Relaxed surfaces of Ag (Fm-3m)

Miller indices refer to the conventional cell with roughly a = 4.1 Å. A slab's termination, or an adsorbate's site, needn't be the most stable one. Unless it was free, the lattice is the bulk crystal's, which may come from another functional.

A (111) slab with OH added as an adsorbate (Ag28HO), relaxed in RPBE with the first 14 atoms held:
30
Lattice="-1.4888 7.7359 0 -7.4439 2.5786 0 0 0 21.6935" pbc="T T F"
Ag 0 0 5.966
Ag -4.466 2.579 5.966
Ag -1.489 2.579 5.966
Ag -5.955 5.157 5.966
Ag -2.978 5.157 5.966
Ag -7.444 7.736 5.966
Ag -4.466 7.736 5.966
Ag -2.978 1.719 8.387
Ag -7.444 4.298 8.387
Ag -4.466 4.298 8.387
Ag -1.489 4.298 8.387
Ag -5.955 6.876 8.387
Ag -2.978 6.876 8.387
Ag -7.444 9.455 8.387
Ag -1.501 0.873 10.821
Ag -5.936 3.423 10.809
Ag -2.983 3.421 10.819
Ag -7.467 6.008 10.809
Ag -4.462 6.041 10.809
Ag -1.489 6.017 10.78
Ag -5.937 8.6 10.82
Ag -5.955 5.157 13.205
Ag -2.964 5.167 13.19
Ag -7.459 7.743 13.191
Ag -1.488 7.719 13.191
Ag -4.574 2.646 13.262
Ag -1.378 2.639 13.262
Ag -4.471 7.609 13.263
O -2.978 1.719 14.676
H -2.98 1.718 15.647

A (111) slab with OH added as an adsorbate (Ag28HO), relaxed in RPBE with the first 14 atoms held:
30
Lattice="-1.4888 7.7359 0 -7.4439 2.5786 0 0 0 21.6935" pbc="T T F"
Ag 0 0 5.966
Ag -4.466 2.579 5.966
Ag -1.489 2.579 5.966
Ag -5.955 5.157 5.966
Ag -2.978 5.157 5.966
Ag -7.444 7.736 5.966
Ag -4.466 7.736 5.966
Ag -2.978 1.719 8.387
Ag -7.444 4.298 8.387
Ag -4.466 4.298 8.387
Ag -1.489 4.298 8.387
Ag -5.955 6.876 8.387
Ag -2.978 6.876 8.387
Ag -7.444 9.455 8.387
Ag -1.489 0.86 10.841
Ag -5.972 3.427 10.802
Ag -2.96 3.429 10.802
Ag -7.461 5.999 10.804
Ag -4.467 6.037 10.802
Ag -1.496 6.04 10.804
Ag -5.932 8.59 10.804
Ag -4.471 2.594 13.191
Ag -2.989 5.146 13.191
Ag -5.94 5.154 13.191
Ag -7.444 7.736 13.193
Ag -1.483 2.689 13.274
Ag -4.565 7.686 13.274
Ag -8.84 10.255 13.274
O -1.489 0.86 14.725
H -1.489 0.86 15.695

A (111) slab with O added as an adsorbate (Ag28O), relaxed in r2SCAN with the first 14 atoms held:
29
Lattice="-1.4514 7.5417 0 -7.257 2.5139 0 0 0 21.5103" pbc="T T F"
Ag 0 0 5.972
Ag -4.354 2.514 5.972
Ag -1.451 2.514 5.972
Ag -5.806 5.028 5.972
Ag -2.903 5.028 5.972
Ag -7.257 7.542 5.972
Ag -4.354 7.542 5.972
Ag -2.903 1.676 8.324
Ag -7.257 4.19 8.324
Ag -4.354 4.19 8.324
Ag -1.451 4.19 8.324
Ag -5.806 6.704 8.324
Ag -2.903 6.704 8.324
Ag -7.257 9.218 8.324
Ag -1.462 0.854 10.681
Ag -5.793 3.335 10.682
Ag -2.911 3.335 10.681
Ag -7.277 5.864 10.683
Ag -4.345 5.885 10.682
Ag -1.451 5.866 10.663
Ag -5.786 8.381 10.681
Ag -5.805 5.027 12.984
Ag -2.891 5.025 13.001
Ag -1.46 7.535 13.002
Ag -7.259 7.554 13.001
Ag -4.461 2.564 13.085
Ag -1.354 2.583 13.086
Ag -4.343 7.424 13.085
O -2.903 1.675 14.21

A (111) slab with O added as an adsorbate (Ag28O), relaxed in r2SCAN with the first 14 atoms held:
29
Lattice="-1.4514 7.5417 0 -7.257 2.5139 0 0 0 21.5103" pbc="T T F"
Ag 0 0 5.972
Ag -4.354 2.514 5.972
Ag -1.451 2.514 5.972
Ag -5.806 5.028 5.972
Ag -2.903 5.028 5.972
Ag -7.257 7.542 5.972
Ag -4.354 7.542 5.972
Ag -2.903 1.676 8.324
Ag -7.257 4.19 8.324
Ag -4.354 4.19 8.324
Ag -1.451 4.19 8.324
Ag -5.806 6.704 8.324
Ag -2.903 6.704 8.324
Ag -7.257 9.218 8.324
Ag -1.451 0.838 10.708
Ag -5.811 3.331 10.676
Ag -2.882 3.358 10.676
Ag -7.28 5.851 10.671
Ag -4.37 5.881 10.676
Ag -1.453 5.893 10.671
Ag -5.781 8.367 10.671
Ag -4.351 2.521 13.002
Ag -5.801 5.021 13.002
Ag -2.911 5.027 13.002
Ag -7.257 7.542 12.97
Ag -1.464 2.632 13.114
Ag -4.45 7.471 13.114
Ag -8.6 10.008 13.114
O -1.451 0.838 14.245

A (111) slab with OH added as an adsorbate (Ag28HO), relaxed in r2SCAN with the first 14 atoms held:
30
Lattice="-1.4514 7.5417 0 -7.257 2.5139 0 0 0 21.5103" pbc="T T F"
Ag 0 0 5.972
Ag -4.354 2.514 5.972
Ag -1.451 2.514 5.972
Ag -5.806 5.028 5.972
Ag -2.903 5.028 5.972
Ag -7.257 7.542 5.972
Ag -4.354 7.542 5.972
Ag -2.903 1.676 8.324
Ag -7.257 4.19 8.324
Ag -4.354 4.19 8.324
Ag -1.451 4.19 8.324
Ag -5.806 6.704 8.324
Ag -2.903 6.704 8.324
Ag -7.257 9.218 8.324
Ag -1.459 0.82 10.693
Ag -5.826 3.347 10.682
Ag -2.898 3.371 10.682
Ag -7.258 5.866 10.658
Ag -4.336 5.869 10.694
Ag -1.464 5.881 10.694
Ag -5.793 8.366 10.682
Ag -4.355 2.514 13.016
Ag -1.435 2.515 13.007
Ag -5.816 5.042 13.007
Ag -7.266 7.526 13.007
Ag -7.15 2.571 13.064
Ag -2.907 4.906 13.065
Ag -4.459 7.606 13.064
O -2.903 6.704 14.451
H -2.904 6.704 15.412

A (111) slab with OH added as an adsorbate (Ag28HO), relaxed in r2SCAN with the first 14 atoms held:
30
Lattice="-1.4514 7.5417 0 -7.257 2.5139 0 0 0 21.5103" pbc="T T F"
Ag 0 0 5.972
Ag -4.354 2.514 5.972
Ag -1.451 2.514 5.972
Ag -5.806 5.028 5.972
Ag -2.903 5.028 5.972
Ag -7.257 7.542 5.972
Ag -4.354 7.542 5.972
Ag -2.903 1.676 8.324
Ag -7.257 4.19 8.324
Ag -4.354 4.19 8.324
Ag -1.451 4.19 8.324
Ag -5.806 6.704 8.324
Ag -2.903 6.704 8.324
Ag -7.257 9.218 8.324
Ag -1.451 0.838 10.723
Ag -5.82 3.341 10.675
Ag -2.886 3.345 10.675
Ag -7.272 5.85 10.677
Ag -4.356 5.884 10.675
Ag -1.457 5.886 10.677
Ag -5.785 8.375 10.677
Ag -4.352 2.528 13.007
Ag -5.795 5.019 13.007
Ag -2.916 5.023 13.007
Ag -7.257 7.542 13.011
Ag -1.446 2.62 13.07
Ag -4.448 7.493 13.07
Ag -8.619 9.998 13.07
O -1.451 0.838 14.493
H -1.451 0.838 15.455

A (111) slab with O2H added as an adsorbate (Ag28HO2), relaxed in r2SCAN with the first 14 atoms held:
31
Lattice="-1.4514 7.5417 0 -7.257 2.5139 0 0 0 21.5103" pbc="T T F"
Ag 0 0 5.972
Ag -4.354 2.514 5.972
Ag -1.451 2.514 5.972
Ag -5.806 5.028 5.972
Ag -2.903 5.028 5.972
Ag -7.257 7.542 5.972
Ag -4.354 7.542 5.972
Ag -2.903 1.676 8.324
Ag -7.257 4.19 8.324
Ag -4.354 4.19 8.324
Ag -1.451 4.19 8.324
Ag -5.806 6.704 8.324
Ag -2.903 6.704 8.324
Ag -7.257 9.218 8.324
Ag -1.432 0.826 10.68
Ag -5.813 3.341 10.688
Ag -2.914 3.347 10.672
Ag -7.257 5.893 10.682
Ag -4.353 5.872 10.653
Ag -1.445 5.865 10.687
Ag -5.816 8.391 10.693
Ag -0.051 0.037 13.048
Ag -1.45 2.503 13.003
Ag -4.294 2.551 13.031
Ag -5.805 5.04 12.996
Ag -2.937 5.028 12.991
Ag -4.361 7.53 13.001
Ag -7.266 7.471 13.053
O -7.842 8.873 14.75
O -5.131 1.944 15.224
H -5.473 2.635 15.808

A (111) slab with O2H added as an adsorbate (Ag28HO2), relaxed in r2SCAN with the first 14 atoms held:
31
Lattice="-1.4514 7.5417 0 -7.257 2.5139 0 0 0 21.5103" pbc="T T F"
Ag 0 0 5.972
Ag -4.354 2.514 5.972
Ag -1.451 2.514 5.972
Ag -5.806 5.028 5.972
Ag -2.903 5.028 5.972
Ag -7.257 7.542 5.972
Ag -4.354 7.542 5.972
Ag -2.903 1.676 8.324
Ag -7.257 4.19 8.324
Ag -4.354 4.19 8.324
Ag -1.451 4.19 8.324
Ag -5.806 6.704 8.324
Ag -2.903 6.704 8.324
Ag -7.257 9.218 8.324
Ag -1.455 0.855 10.676
Ag -5.784 3.343 10.683
Ag -2.902 3.357 10.707
Ag -7.278 5.857 10.677
Ag -4.343 5.859 10.668
Ag -1.458 5.856 10.676
Ag -5.8 8.393 10.669
Ag -7.248 2.525 13.002
Ag -4.409 2.514 13.047
Ag -5.812 5.048 12.998
Ag -2.9 5.106 13.035
Ag -7.247 7.549 13
Ag -4.366 7.527 12.993
Ag -1.391 2.501 13.051
O -2.895 2.665 14.754
O -2.797 4.058 15.238
H -3.559 4.096 15.833
